Relaxed crystal structures

UVB4 (Pbam), relaxed in r2SCAN:
{"group": "Pbam", "cell": {"a": 5.92, "b": 11.462, "c": 3.558}, "sites": [["U", "4g", 0.1257, 0.1505, 0], ["V", "4g", 0.1287, 0.4142, 0], ["B", "4h", 0.0261, 0.692, 0.5], ["B", "4h", 0.1149, 0.5466, 0.5], ["B", "4h", 0.1347, 0.9665, 0.5], ["B", "4h", 0.2161, 0.8133, 0.5]]}

UB2C (R-3m), relaxed in r2SCAN:
{"group": "R-3m", "cell": {"a": 6.573, "c": 10.878}, "sites": [["U", "3a", 0, 0, 0], ["U", "6c", 0, 0, 0.3106], ["B", "18g", 0.2725, 0, 0.5], ["C", "9d", 0.5, 0, 0.5]]}

UMnB4 (Pbam), relaxed in r2SCAN:
{"group": "Pbam", "cell": {"a": 5.923, "b": 11.544, "c": 3.464}, "sites": [["U", "4g", 0.1273, 0.1487, 0], ["Mn", "4g", 0.1321, 0.4136, 0], ["B", "4h", 0.0249, 0.6922, 0.5], ["B", "4h", 0.1141, 0.5465, 0.5], ["B", "4h", 0.136, 0.9665, 0.5], ["B", "4h", 0.2159, 0.8125, 0.5]]}
